Relaxed structures from a DFT study of the CsCl-type IrAl(110) / about 10 Å of melt-quenched TaN / CsCl-type IrAl(110) junction

They can include metastable forms and reference structures, such as a clean host or a free molecule. Learned potentials proposed many of the starting structures, and made any amorphous part.

The stack (60 Al, 60 Ir, 32 N and 32 Ta atoms), relaxed in r2SCAN under constraints:
184
Lattice="8.9808 0 0 2.9936 8.4672 0 0 0 43" pbc="T T F"
Al 1.497 0 6.5
Al 4.49 0 6.5
Al 7.484 0 6.5
Ir 2.994 2.117 6.5
Ir 5.987 2.117 6.5
Ir 8.981 2.117 6.5
Al 1.497 4.234 6.5
Al 4.49 4.234 6.5
Al 7.484 4.234 6.5
Ir 2.994 6.35 6.5
Ir 5.987 6.35 6.5
Ir 8.981 6.35 6.5
Ir 0 0 8.617
Ir 2.994 0 8.617
Ir 5.987 0 8.617
Al 1.497 2.117 8.617
Al 4.49 2.117 8.617
Al 7.484 2.117 8.617
Ir 2.994 4.234 8.617
Ir 5.987 4.234 8.617
Ir 8.981 4.234 8.617
Al 4.49 6.35 8.617
Al 7.484 6.35 8.617
Al 10.478 6.35 8.617
Al 1.487 0.002 10.715
Al 4.492 0 10.717
Al 7.492 0 10.719
Ir 2.991 2.122 10.733
Ir 5.993 2.11 10.734
Ir 8.981 2.128 10.743
Al 4.491 4.229 10.707
Al 7.489 4.231 10.708
Al 10.474 4.232 10.709
Ir 2.989 6.344 10.732
Ir 5.983 6.347 10.725
Ir 8.983 6.345 10.737
Ir 2.983 0.002 12.802
Ir 8.977 0.002 12.833
Ir 2.982 4.232 12.829
Ir 6.001 4.218 12.804
Al 7.477 6.351 12.835
Ir 8.993 8.459 12.836
Al 1.496 2.099 12.883
Al 4.498 2.108 12.86
Al 7.501 2.103 12.887
Ir 8.993 4.233 12.859
Al 4.469 6.36 12.852
Al 10.472 6.362 12.882
Al 4.506 0.02 14.88
Al 4.479 4.237 14.857
Ir 5.952 6.363 14.905
Ir 3.024 2.05 15.008
Ir 6.013 2.089 15.012
Ir 9.017 2.053 15.044
Al 1.507 4.23 14.958
Al 7.468 4.202 14.964
Ir 8.902 6.334 15
Ir 2.957 6.42 15.006
Al 7.471 0.017 15.097
Al 4.502 8.447 15.07
N 8.049 7.594 16.582
Ta 4.536 2.792 17.198
Ta 4.54 5.694 17.188
Ta 1.563 2.768 17.336
Ta 7.567 5.646 17.343
Ta 10.535 5.691 17.324
Ta 6.216 8.451 17.312
Ta 7.519 2.715 17.359
Ta 11.932 8.449 17.471
N 6.025 4.227 17.654
N 3.011 4.29 17.827
N 9.058 4.169 17.922
Ta 6.115 0.041 18.032
N 5.98 6.724 18.237
N 3.069 1.761 18.321
N 3.218 6.742 18.492
N 9.14 1.678 18.6
N 5.923 1.988 18.725
Ta 6.022 3.886 19.674
Ta 3.099 5.145 19.846
Ta 4.262 1.315 19.887
Ta 8.804 3.076 20.012
Ta 9.356 6.227 19.977
N 8.405 7.989 20.031
N 7.538 5.259 20.058
Ta 6.368 7.224 20.153
Ta 3.5 8.057 20.282
N 4.181 3.401 20.503
N 10.292 4.312 20.524
N 4.602 6.267 20.769
N 2.413 0.466 20.934
N 11.067 6.657 21.084
N 7.133 3.148 21.218
N 8.792 1.178 21.363
N 5.345 1.24 22.033
N 6.761 6.844 22.199
Ta 7.549 4.895 22.262
Ta 4.308 2.922 22.476
Ta 10.437 5.088 22.519
Ta 1.402 1.483 22.606
Ta 7.373 1.787 22.632
Ta 8.502 7.807 22.684
N 2.427 3.323 22.793
Ta 4.887 6.406 22.76
N 5.492 4.392 22.897
N 8.781 5.798 23.888
N 4.43 8.285 23.865
N 10.162 8.417 23.87
N 2.96 5.757 24.008
N 7.414 8.326 24.267
N 5.776 5.974 24.59
N 1.311 2.253 24.723
N 4.316 2.446 24.654
N 7.274 2.391 24.683
Ta 8.792 3.847 24.931
Ta 2.684 3.847 25.004
Ta 5.809 3.951 24.992
Ta 8.772 0.888 25.071
Ta 10.344 6.695 25.119
Ta 2.867 0.927 25.188
Ta 5.838 0.992 25.296
Ta 7.446 6.636 25.415
Ta 4.143 6.765 25.495
N 5.839 7.762 26.443
Ir 10.296 4.56 27.387
Ir 1.153 0.254 27.531
Ir 4.48 0.269 27.523
Ir 7.305 0.35 27.508
Al 8.807 2.447 27.497
Ir 4.274 4.628 27.467
Ir 7.361 4.64 27.46
Al 2.823 2.446 27.561
Al 5.806 2.539 27.591
Al 2.695 6.66 27.691
Al 8.924 6.675 27.663
Al 5.809 6.528 27.835
Al 2.805 0.336 29.641
Al 2.81 4.544 29.633
Al 8.809 4.547 29.631
Al 5.828 0.346 29.677
Al 8.795 0.346 29.677
Ir 4.303 2.446 29.679
Ir 7.317 2.446 29.678
Ir 1.319 2.458 29.671
Al 5.81 4.533 29.662
Ir 7.33 6.681 29.75
Ir 4.289 6.677 29.765
Ir 10.298 6.663 29.77
Ir 1.319 0.338 31.798
Ir 4.311 0.336 31.798
Ir 7.307 0.334 31.807
Al 2.813 2.447 31.816
Al 5.811 2.445 31.821
Al 8.805 2.448 31.822
Ir 4.313 4.551 31.799
Ir 7.308 4.554 31.795
Ir 10.298 4.55 31.801
Al 5.81 6.676 31.844
Al 2.816 6.672 31.867
Al 8.801 6.674 31.865
Al 2.816 0.326 33.925
Al 5.809 0.326 33.925
Al 8.803 0.326 33.925
Ir 1.319 2.443 33.925
Ir 4.313 2.443 33.925
Ir 7.306 2.443 33.925
Al 2.816 4.56 33.925
Al 5.809 4.56 33.925
Al 8.803 4.56 33.925
Ir 4.313 6.677 33.925
Ir 7.306 6.677 33.925
Ir 10.3 6.677 33.925
Ir 1.319 0.326 36.041
Ir 4.313 0.326 36.041
Ir 7.306 0.326 36.041
Al 2.816 2.443 36.041
Al 5.809 2.443 36.041
Al 8.803 2.443 36.041
Ir 4.313 4.56 36.041
Ir 7.306 4.56 36.041
Ir 10.3 4.56 36.041
Al 2.816 6.677 36.041
Al 5.809 6.677 36.041
Al 8.803 6.677 36.041

The stack (60 Al, 60 Ir, 32 N and 32 Ta atoms), relaxed in r2SCAN under constraints:
184
Lattice="8.9808 0 0 2.9936 8.4672 0 0 0 43" pbc="T T F"
Al 1.497 0 6.5
Al 4.49 0 6.5
Al 7.484 0 6.5
Ir 2.994 2.117 6.5
Ir 5.987 2.117 6.5
Ir 8.981 2.117 6.5
Al 1.497 4.234 6.5
Al 4.49 4.234 6.5
Al 7.484 4.234 6.5
Ir 2.994 6.35 6.5
Ir 5.987 6.35 6.5
Ir 8.981 6.35 6.5
Ir 0 0 8.617
Ir 2.994 0 8.617
Ir 5.987 0 8.617
Al 1.497 2.117 8.617
Al 4.49 2.117 8.617
Al 7.484 2.117 8.617
Ir 2.994 4.234 8.617
Ir 5.987 4.234 8.617
Ir 8.981 4.234 8.617
Al 4.49 6.35 8.617
Al 7.484 6.35 8.617
Al 10.478 6.35 8.617
Al 1.505 0.001 10.711
Al 4.48 0.003 10.701
Al 7.484 0.008 10.701
Ir 2.998 2.114 10.744
Ir 5.983 2.133 10.741
Ir 8.982 2.116 10.72
Al 1.502 4.225 10.708
Al 4.494 4.228 10.719
Al 7.48 4.229 10.717
Ir 3.004 6.341 10.734
Ir 5.983 6.341 10.741
Ir 8.977 6.351 10.727
Ir 0.007 0.014 12.79
Ir 5.968 0.032 12.782
Ir 3.01 4.204 12.841
Ir 8.99 4.214 12.797
Al 10.501 6.349 12.812
Ir 5.999 8.451 12.84
Al 1.493 2.104 12.885
Al 4.508 2.113 12.918
Al 7.482 2.125 12.884
Ir 5.984 4.227 12.884
Al 4.524 6.349 12.907
Al 7.442 6.346 12.865
Al 7.409 0.006 14.837
Ir 8.959 6.391 14.817
Al 10.463 4.243 14.915
Al 7.514 4.282 14.939
Ir 2.94 6.383 14.897
Ir 3 2.012 15.029
Ir 8.962 2.097 15.019
Al 4.431 4.236 15.035
Al 4.459 8.439 14.952
Al 7.509 8.457 15.031
Ir 5.978 2.151 15.207
Ir 5.99 6.347 15.186
Ta 8.78 0.017 17.215
Ta 1.687 2.723 17.242
Ta 2.184 5.552 17.331
Ta 8.3 6.286 17.3
Ta 4.657 1.973 17.532
Ta 7.639 3.14 17.474
Ta 5.63 8.074 17.552
N 3.631 3.873 17.727
N 9.345 4.431 17.669
N 3.836 6.8 17.743
N 10.091 7.352 17.658
Ta 5.271 5.304 17.861
N 8.957 1.792 18.096
N 7.604 8.222 18.296
N 7.088 4.895 18.592
N 6.243 2.152 18.744
N 2.862 1.691 18.879
N 5.616 6.832 19.376
Ta 9.279 7.894 19.541
N 2.221 5.508 19.598
Ta 9.009 4.63 19.734
Ta 3.272 3.674 19.8
Ta 3.618 7.074 19.817
Ta 0.921 1.573 19.874
N 8.153 0.325 20.337
Ta 6.367 8.423 20.324
Ta 6.858 2.107 20.604
N 1.411 3.482 20.844
Ta 5.918 5.249 20.768
N 9.103 6.411 20.829
N 5.329 0.66 20.88
N 4.88 3.374 21.043
N 7.506 4.029 21.071
Ta 10.906 5.488 21.711
N 4.001 6.142 21.73
N 6.589 6.999 21.893
N 2.336 1.089 21.989
Ta 0.154 0.38 22.289
Ta 4.322 1.724 22.359
Ta 8.564 6.984 22.759
N 8.449 2.192 22.916
N 10.728 7.359 22.884
Ta 1.665 3.015 22.974
Ta 4.377 4.361 22.976
Ta 7.472 4.087 23.135
N 9.389 4.888 23.074
Ta 5.127 7.21 23.388
N 5.174 0.363 23.648
N 3.443 2.582 24.166
N 7.61 5.945 24.289
N 0.82 0.249 24.412
N 3.988 5.886 24.563
Ta 11.129 7.241 24.799
Ta 8.499 1.869 24.95
Ta 5.419 2.088 24.964
N 1.176 3.154 25.131
N 7.004 3.399 25.084
Ta 9.263 5.091 25.268
Ta 2.445 1.061 25.444
Ta 3.033 4.321 25.424
Ta 5.967 5.318 25.378
N 6.037 7.584 25.386
Ta 8.129 7.797 25.437
N 7.047 0.504 25.471
Al 6.105 7.356 27.531
Ir 4.736 0.931 27.709
Ir 7.686 1.002 27.66
Al 6.224 3.131 27.707
Al 9.251 3.118 27.719
Ir 10.79 5.218 27.747
Ir 7.753 5.278 27.684
Al 3.274 3.021 27.841
Ir 4.735 5.197 27.784
Al 3.285 7.331 27.816
Ir 1.702 0.982 27.859
Al 9.289 7.272 27.873
Al 6.219 0.976 29.828
Al 6.234 5.225 29.839
Al 3.247 0.965 29.869
Al 9.173 0.978 29.875
Ir 1.718 3.108 29.925
Ir 4.736 3.08 29.913
Ir 7.718 3.098 29.857
Al 3.238 5.206 29.895
Al 9.22 5.214 29.853
Ir 4.734 7.321 29.941
Ir 7.71 7.332 29.908
Ir 10.722 7.332 29.922
Ir 1.733 0.981 32.001
Ir 4.73 0.975 32.003
Ir 7.716 0.984 31.987
Al 3.231 3.093 32.019
Al 6.228 3.09 32.013
Al 9.214 3.094 32.016
Ir 4.737 5.2 32.005
Ir 7.72 5.199 31.983
Ir 10.712 5.216 32.005
Al 3.241 7.327 32.027
Al 6.227 7.326 32.023
Al 9.207 7.329 32.012
Al 3.231 0.975 34.114
Al 6.225 0.975 34.114
Al 9.218 0.975 34.114
Ir 1.734 3.092 34.114
Ir 4.728 3.092 34.114
Ir 7.722 3.092 34.114
Al 3.231 5.209 34.114
Al 6.225 5.209 34.114
Al 9.218 5.209 34.114
Ir 4.728 7.326 34.114
Ir 7.722 7.326 34.114
Ir 10.715 7.326 34.114
Ir 1.734 0.975 36.231
Ir 4.728 0.975 36.231
Ir 7.722 0.975 36.231
Al 3.231 3.092 36.231
Al 6.225 3.092 36.231
Al 9.218 3.092 36.231
Ir 4.728 5.209 36.231
Ir 7.722 5.209 36.231
Ir 10.715 5.209 36.231
Al 3.231 7.326 36.231
Al 6.225 7.326 36.231
Al 9.218 7.326 36.231

The stack (60 Al, 60 Ir, 32 N and 32 Ta atoms), relaxed in r2SCAN under constraints:
184
Lattice="8.9808 0 0 2.9936 8.4672 0 0 0 43" pbc="T T F"
Al 1.497 0 6.5
Al 4.49 0 6.5
Al 7.484 0 6.5
Ir 2.994 2.117 6.5
Ir 5.987 2.117 6.5
Ir 8.981 2.117 6.5
Al 1.497 4.234 6.5
Al 4.49 4.234 6.5
Al 7.484 4.234 6.5
Ir 2.994 6.35 6.5
Ir 5.987 6.35 6.5
Ir 8.981 6.35 6.5
Ir 0 0 8.617
Ir 2.994 0 8.617
Ir 5.987 0 8.617
Al 1.497 2.117 8.617
Al 4.49 2.117 8.617
Al 7.484 2.117 8.617
Ir 2.994 4.234 8.617
Ir 5.987 4.234 8.617
Ir 8.981 4.234 8.617
Al 4.49 6.35 8.617
Al 7.484 6.35 8.617
Al 10.478 6.35 8.617
Al 4.491 0.002 10.711
Al 7.482 0 10.71
Ir 2.993 2.111 10.735
Ir 5.989 2.111 10.738
Ir 8.974 2.118 10.731
Al 4.501 4.232 10.721
Al 7.491 4.231 10.72
Al 10.456 4.234 10.718
Ir 2.993 6.349 10.714
Ir 5.996 6.352 10.729
Ir 8.975 6.36 10.731
Al 4.495 8.466 10.707
Ir 2.98 4.241 12.78
Ir 6.001 4.235 12.82
Ir 8.969 4.242 12.836
Ir 6.005 8.449 12.834
Ir 3.005 8.466 12.787
Ir 8.978 8.463 12.835
Al 1.49 2.126 12.863
Al 4.511 2.124 12.886
Al 7.463 2.136 12.907
Al 4.514 6.345 12.852
Al 7.495 6.327 12.895
Al 10.473 6.343 12.851
Al 4.438 4.234 14.813
Al 7.456 0.011 14.912
Ir 2.996 6.343 14.924
Al 4.458 8.447 14.916
Al 4.472 0.049 14.994
Ir 2.927 2.141 14.956
Ir 8.929 2.111 14.954
Al 10.453 4.23 15.008
Ir 8.988 6.351 15.042
Ir 5.971 2.155 15.087
Ir 6.036 6.268 15.055
Al 7.531 4.187 15.475
Ta 1.978 1.465 17.258
Ta 7.813 1.482 17.331
Ta 10.746 6.815 17.282
Ta 4.773 6.957 17.314
Ta 5.172 3.809 17.446
Ta 7.745 6.574 17.399
N 3.251 8.457 17.798
N 9.2 8.148 17.895
N 9.623 2.805 17.984
N 3.488 5.491 18.017
N 6.253 8.306 17.987
N 3.53 2.658 18.242
N 6.07 5.402 18.423
Ta 4.811 1.004 18.537
Ta 8.018 3.976 18.496
N 9.462 5.635 18.484
N 6.385 2.536 18.604
Ta 2.058 4.14 18.706
Ta 3.054 8.27 19.819
Ta 4.415 5.899 19.915
Ta 9.459 7.338 19.899
N 4.995 0.683 20.55
N 1.214 1.374 20.643
Ta 6.971 1.917 20.559
N 2.899 4.539 20.584
N 6.177 6.651 20.8
Ta 7.332 5.168 21.021
Ta 2.819 0.251 21.085
N 5.901 3.569 21.262
Ta 10.095 3.329 21.38
N 9.272 5.701 21.466
N 3.983 7.348 21.524
N 10.415 8.383 21.549
Ta 4.042 3.555 22.008
N 8.336 2.532 22.074
Ta 2.282 6.096 22.155
Ta 5.656 0.37 22.698
Ta 9.19 0.654 22.653
N 6.704 8.18 22.919
N 6.941 5.207 22.992
Ta 5.361 6.633 22.956
N 3.954 5.067 23.145
N 4.78 2.122 23.249
N 1.52 4.223 23.181
Ta 6.695 3.08 23.256
Ta 8.867 5.394 23.683
Ta 2.838 1.365 23.843
N 2.834 7.457 23.818
N 8.702 7.343 24.104
N 6.902 1.163 24.308
N 0.881 1.489 24.514
N 8.251 3.715 24.739
N 5.592 3.803 24.849
N 5.394 6.39 25.068
Ta 10.398 7.516 25.182
N 3.208 2.863 25.254
Ta 7.115 7.564 25.395
Ta 5.149 1.961 25.479
Ta 1.357 3.582 25.501
Ta 3.964 4.815 25.5
N 10.293 5.612 25.536
Ta 4.237 8.054 25.532
Ta 8.196 1.866 25.749
Ta 6.914 4.793 25.876
Al 9.708 6.194 27.646
Ir 5.251 0.023 27.67
Ir 8.2 0.047 27.774
Al 3.69 6.354 27.893
Ir 5.231 8.446 27.914
Al 0.845 2.107 27.984
Al 3.68 2.1 27.953
Al 6.645 2.145 27.974
Ir 8.243 4.136 28.021
Ir 2.288 4.195 28.042
Ir 5.185 4.208 27.96
Al 6.753 6.385 28.012
Ir 8.274 6.31 30.045
Al 3.737 8.409 30.006
Al 6.785 8.416 29.997
Al 9.742 8.406 29.953
Ir 2.265 2.044 30.136
Ir 8.246 2.032 30.101
Ir 5.246 2.054 30.094
Al 3.757 4.193 30.091
Al 6.746 4.184 30.06
Al 9.762 4.184 30.077
Ir 2.255 6.328 30.064
Ir 5.256 6.304 30.081
Al 0.757 2.048 32.201
Al 3.759 2.052 32.209
Al 6.752 2.051 32.192
Ir 2.258 4.182 32.191
Ir 5.257 4.179 32.186
Ir 8.249 4.181 32.175
Al 3.747 6.304 32.18
Al 6.759 6.301 32.174
Al 9.75 6.303 32.183
Ir 5.256 8.399 32.174
Ir 8.252 8.405 32.159
Ir 11.235 8.408 32.177
Ir 2.261 2.058 34.29
Ir 5.255 2.058 34.29
Ir 8.248 2.058 34.29
Al 3.758 4.174 34.29
Al 6.752 4.174 34.29
Al 9.745 4.174 34.29
Ir 2.261 6.291 34.29
Ir 5.255 6.291 34.29
Ir 8.248 6.291 34.29
Al 3.758 8.408 34.29
Al 6.752 8.408 34.29
Al 9.745 8.408 34.29
Al 0.764 2.058 36.407
Al 3.758 2.058 36.407
Al 6.752 2.058 36.407
Ir 2.261 4.174 36.407
Ir 5.255 4.174 36.407
Ir 8.248 4.174 36.407
Al 3.758 6.291 36.407
Al 6.752 6.291 36.407
Al 9.745 6.291 36.407
Ir 5.255 8.408 36.407
Ir 8.248 8.408 36.407
Ir 11.242 8.408 36.407

One of the parted halves (36 Al, 36 Ir, 32 N and 32 Ta atoms), relaxed in r2SCAN with the first 24 atoms held:
136
Lattice="8.9808 0 0 2.9936 8.4672 0 0 0 43" pbc="T T F"
Al 1.497 0 6.5
Al 4.49 0 6.5
Al 7.484 0 6.5
Ir 2.994 2.117 6.5
Ir 5.987 2.117 6.5
Ir 8.981 2.117 6.5
Al 1.497 4.234 6.5
Al 4.49 4.234 6.5
Al 7.484 4.234 6.5
Ir 2.994 6.35 6.5
Ir 5.987 6.35 6.5
Ir 8.981 6.35 6.5
Ir 0 0 8.617
Ir 2.994 0 8.617
Ir 5.987 0 8.617
Al 1.497 2.117 8.617
Al 4.49 2.117 8.617
Al 7.484 2.117 8.617
Ir 2.994 4.234 8.617
Ir 5.987 4.234 8.617
Ir 8.981 4.234 8.617
Al 4.49 6.35 8.617
Al 7.484 6.35 8.617
Al 10.478 6.35 8.617
Al 1.488 0.001 10.715
Al 4.492 -0.001 10.718
Al 7.491 -0.001 10.719
Ir 2.992 2.121 10.734
Ir 5.993 2.109 10.735
Ir 8.981 2.126 10.744
Al 4.491 4.227 10.707
Al 7.489 4.23 10.708
Al 10.474 4.231 10.71
Ir 2.989 6.343 10.732
Ir 5.984 6.346 10.725
Ir 8.983 6.344 10.738
Ir 2.983 0 12.803
Ir 8.977 0 12.832
Ir 2.982 4.23 12.83
Ir 6.002 4.215 12.805
Al 7.478 6.349 12.835
Ir 8.992 8.457 12.836
Al 1.496 2.098 12.885
Al 4.499 2.106 12.863
Al 7.501 2.101 12.889
Ir 8.994 4.23 12.86
Al 4.47 6.357 12.851
Al 10.472 6.36 12.882
Al 4.502 0.019 14.886
Al 4.479 4.232 14.858
Ir 5.95 6.357 14.902
Ir 3.022 2.048 15.011
Ir 9.018 2.048 15.047
Ir 6.013 2.081 15.017
Al 1.507 4.225 14.959
Al 7.468 4.196 14.964
Ir 8.904 6.332 14.998
Ir 2.96 6.415 15.005
Al 7.478 0.012 15.092
Al 4.503 8.443 15.065
N 8.031 7.589 16.58
Ta 4.536 2.79 17.199
Ta 4.543 5.691 17.188
Ta 1.56 2.772 17.347
Ta 7.567 5.639 17.333
Ta 10.535 5.689 17.322
Ta 6.193 8.451 17.322
Ta 7.525 2.718 17.365
Ta 11.944 8.452 17.471
N 6.025 4.222 17.654
N 3.014 4.293 17.829
N 9.055 4.171 17.911
Ta 6.116 0.045 17.998
N 5.993 6.714 18.234
N 3.064 1.767 18.326
N 3.214 6.742 18.485
N 9.135 1.676 18.621
N 5.928 1.983 18.718
Ta 6.036 3.879 19.681
Ta 3.095 5.156 19.844
Ta 4.273 1.309 19.866
Ta 8.8 3.057 20.05
Ta 9.339 6.231 19.969
N 8.387 7.979 19.961
N 7.529 5.257 20.067
Ta 6.352 7.228 20.154
Ta 3.488 8.074 20.279
N 4.193 3.407 20.487
N 10.292 4.307 20.515
N 4.58 6.304 20.77
N 2.424 0.473 20.977
N 11.041 6.68 21.059
N 7.106 3.137 21.253
N 8.808 1.199 21.399
N 5.364 1.196 22.025
N 6.762 6.862 22.202
Ta 7.518 4.899 22.291
Ta 4.378 2.919 22.44
Ta 10.463 5.076 22.489
Ta 1.452 1.491 22.597
Ta 7.37 1.76 22.666
N 2.493 3.315 22.751
Ta 4.859 6.496 22.757
Ta 8.498 7.776 22.753
N 5.447 4.491 22.871
N 8.766 5.836 23.904
N 4.441 8.3 23.919
N 10.195 8.412 23.905
N 2.998 5.815 23.977
N 7.437 8.31 24.326
N 5.809 6.029 24.575
N 1.332 2.258 24.743
N 4.369 2.438 24.664
N 7.327 2.356 24.726
Ta 8.802 3.869 24.792
Ta 2.731 3.827 24.889
Ta 5.861 3.936 24.909
Ta 8.823 0.852 25.108
Ta 10.355 6.631 25.057
Ta 2.896 0.93 25.219
Ta 5.872 0.962 25.374
Ta 7.386 6.66 25.549
Ta 4.209 6.651 25.595
N 5.866 7.765 26.576
Ir 10.37 4.877 27.013
Ir 4.36 4.686 27.246
Ir 7.419 4.655 27.226
Ir 1.23 0.389 27.424
Ir 4.477 0.458 27.512
Ir 7.376 0.497 27.47
Al 2.824 2.607 27.567
Al 8.927 2.59 27.622
Al 5.892 2.615 27.751
Al 8.974 6.843 27.906
Al 2.739 6.804 27.991
Al 5.9 6.553 28.118

One of the parted halves (24 Al and 24 Ir atoms), relaxed in r2SCAN with the first 24 atoms held:
48
Lattice="8.9808 0 0 2.9936 8.4672 0 0 0 43" pbc="T T F"
Al 2.816 0.326 33.925
Al 5.809 0.326 33.925
Al 8.803 0.326 33.925
Ir 1.319 2.443 33.925
Ir 4.313 2.443 33.925
Ir 7.306 2.443 33.925
Al 2.816 4.56 33.925
Al 5.809 4.56 33.925
Al 8.803 4.56 33.925
Ir 4.313 6.677 33.925
Ir 7.306 6.677 33.925
Ir 10.3 6.677 33.925
Ir 1.319 0.326 36.041
Ir 4.313 0.326 36.041
Ir 7.306 0.326 36.041
Al 2.816 2.443 36.041
Al 5.809 2.443 36.041
Al 8.803 2.443 36.041
Ir 4.313 4.56 36.041
Ir 7.306 4.56 36.041
Ir 10.3 4.56 36.041
Al 2.816 6.677 36.041
Al 5.809 6.677 36.041
Al 8.803 6.677 36.041
Al 2.815 0.322 29.584
Al 5.809 0.323 29.584
Al 8.803 0.323 29.584
Al 2.816 4.556 29.584
Al 5.809 4.556 29.584
Al 8.803 4.556 29.584
Ir 1.319 2.44 29.795
Ir 4.312 2.44 29.795
Ir 7.306 2.44 29.795
Ir 4.312 6.673 29.795
Ir 7.306 6.673 29.795
Ir 10.3 6.673 29.795
Al 2.816 2.441 31.788
Al 5.809 2.441 31.788
Al 8.803 2.441 31.788
Al 2.816 6.675 31.788
Al 5.809 6.675 31.788
Al 8.803 6.675 31.788
Ir 1.319 0.324 31.862
Ir 4.313 0.324 31.862
Ir 7.306 0.324 31.862
Ir 4.312 4.558 31.862
Ir 7.306 4.558 31.862
Ir 10.3 4.558 31.862

One of the parted halves (30 Al, 30 Ir, 32 N and 32 Ta atoms), relaxed in r2SCAN with the first 24 atoms held:
124
Lattice="8.9808 0 0 2.9936 8.4672 0 0 0 43" pbc="T T F"
Al 1.497 0 6.5
Al 4.49 0 6.5
Al 7.484 0 6.5
Ir 2.994 2.117 6.5
Ir 5.987 2.117 6.5
Ir 8.981 2.117 6.5
Al 1.497 4.234 6.5
Al 4.49 4.234 6.5
Al 7.484 4.234 6.5
Ir 2.994 6.35 6.5
Ir 5.987 6.35 6.5
Ir 8.981 6.35 6.5
Ir 0 0 8.617
Ir 2.994 0 8.617
Ir 5.987 0 8.617
Al 1.497 2.117 8.617
Al 4.49 2.117 8.617
Al 7.484 2.117 8.617
Ir 2.994 4.234 8.617
Ir 5.987 4.234 8.617
Ir 8.981 4.234 8.617
Al 4.49 6.35 8.617
Al 7.484 6.35 8.617
Al 10.478 6.35 8.617
Al 1.506 0.002 10.713
Al 4.477 0.004 10.702
Al 7.484 0.01 10.703
Ir 2.997 2.115 10.745
Ir 5.981 2.133 10.741
Ir 8.982 2.117 10.72
Al 1.502 4.227 10.708
Al 4.494 4.229 10.719
Al 7.479 4.229 10.718
Ir 3.004 6.344 10.732
Ir 5.983 6.34 10.742
Ir 8.975 6.352 10.727
Ir 0.01 0.017 12.792
Ir 5.961 0.033 12.78
Ir 3.011 4.21 12.839
Ir 8.99 4.212 12.797
Al 10.5 6.351 12.804
Ir 5.997 8.454 12.843
Al 1.496 2.105 12.889
Al 4.501 2.115 12.921
Al 7.479 2.125 12.883
Ir 5.981 4.226 12.884
Al 7.438 6.347 12.871
Al 4.523 6.353 12.906
Al 7.404 0.008 14.819
Ir 8.968 6.39 14.814
Al 10.465 4.229 14.914
Al 7.521 4.288 14.936
Ir 2.929 6.385 14.893
Ir 3.002 2.004 15.043
Ir 8.965 2.088 15.023
Al 4.433 4.241 15.042
Al 4.468 8.435 14.979
Al 7.513 8.445 15.066
Ir 5.978 2.152 15.204
Ir 5.974 6.354 15.178
Ta 8.738 0.051 17.209
Ta 1.638 2.709 17.247
Ta 2.111 5.573 17.286
Ta 8.203 6.311 17.263
Ta 4.618 1.934 17.508
Ta 7.576 3.163 17.458
Ta 5.544 8.106 17.62
N 9.325 4.415 17.72
N 10.068 7.319 17.718
N 3.52 3.902 17.786
N 3.752 6.807 17.758
Ta 5.179 5.33 17.932
N 7.63 8.304 17.87
N 8.863 1.813 18.12
N 7.033 4.925 18.533
N 6.128 2.233 18.746
N 2.772 1.667 18.905
N 5.567 6.911 19.42
Ta 9.117 7.933 19.465
Ta 8.862 4.688 19.738
N 2.139 5.505 19.672
Ta 3.167 3.671 19.843
Ta 3.519 7.082 19.83
Ta 0.79 1.586 19.923
N 8.01 0.328 20.333
Ta 3.106 0.02 20.614
Ta 6.723 2.038 20.643
N 5.103 0.691 20.78
N 1.244 3.469 20.792
Ta 5.805 5.272 20.842
N 8.918 6.447 20.795
N 7.349 4.004 21.033
N 4.702 3.517 21.142
Ta 10.749 5.545 21.739
N 3.811 6.269 21.86
N 2.201 1.185 21.962
N 6.391 7.011 21.994
Ta 0.118 0.152 22.256
Ta 4.341 1.821 22.407
N 8.439 2.08 22.845
Ta 8.332 6.843 22.774
N 10.499 7.314 22.932
Ta 1.529 3 22.96
Ta 7.224 3.864 23.128
Ta 4.189 4.484 23.085
N 9.209 4.811 23.069
N 4.887 0.231 23.686
Ta 5.066 7.119 23.661
N 3.426 2.627 24.153
N 7.318 5.874 24.248
N 0.605 0.077 24.461
Ta 8.334 1.776 24.839
Ta 10.951 7.16 24.802
Ta 5.442 2.193 24.994
N 3.75 5.847 24.961
Ta 2.434 1.057 25.138
Ta 8.976 4.798 25.09
N 1.066 2.905 25.329
N 7.101 3.499 25.411
Ta 2.859 4.113 25.441
Ta 5.827 5.266 25.427
Ta 7.995 7.818 25.423
N 6.856 0.467 25.499
N 5.929 7.615 25.645

One of the parted halves (30 Al and 30 Ir atoms), relaxed in r2SCAN with the first 24 atoms held:
60
Lattice="8.9808 0 0 2.9936 8.4672 0 0 0 43" pbc="T T F"
Al 3.231 0.975 34.114
Al 6.225 0.975 34.114
Al 9.218 0.975 34.114
Ir 1.734 3.092 34.114
Ir 4.728 3.092 34.114
Ir 7.722 3.092 34.114
Al 3.231 5.209 34.114
Al 6.225 5.209 34.114
Al 9.218 5.209 34.114
Ir 4.728 7.326 34.114
Ir 7.722 7.326 34.114
Ir 10.715 7.326 34.114
Ir 1.734 0.975 36.231
Ir 4.728 0.975 36.231
Ir 7.722 0.975 36.231
Al 3.231 3.092 36.231
Al 6.225 3.092 36.231
Al 9.218 3.092 36.231
Ir 4.728 5.209 36.231
Ir 7.722 5.209 36.231
Ir 10.715 5.209 36.231
Al 3.231 7.326 36.231
Al 6.225 7.326 36.231
Al 9.218 7.326 36.231
Al 3.231 3.093 27.642
Al 6.223 3.094 27.642
Al 9.218 3.094 27.642
Al 3.231 7.328 27.642
Al 6.224 7.328 27.642
Al 9.218 7.327 27.643
Ir 1.734 0.977 27.868
Ir 4.728 0.976 27.867
Ir 7.72 0.977 27.866
Ir 4.727 5.21 27.868
Ir 7.72 5.21 27.866
Ir 10.716 5.211 27.867
Al 3.231 0.976 29.851
Al 6.224 0.976 29.851
Al 9.218 0.976 29.851
Ir 1.734 3.093 29.94
Ir 4.728 3.092 29.94
Ir 7.721 3.093 29.939
Al 3.231 5.209 29.851
Al 6.225 5.209 29.851
Al 9.218 5.209 29.85
Ir 4.728 7.326 29.94
Ir 7.721 7.326 29.94
Ir 10.715 7.326 29.94
Ir 1.734 0.975 32.01
Ir 4.728 0.975 32.01
Ir 7.721 0.975 32.01
Al 3.231 3.092 32.003
Al 6.225 3.092 32.003
Al 9.218 3.092 32.003
Ir 4.728 5.209 32.01
Ir 7.721 5.208 32.01
Ir 10.715 5.209 32.01
Al 3.231 7.325 32.003
Al 6.225 7.325 32.003
Al 9.218 7.325 32.003
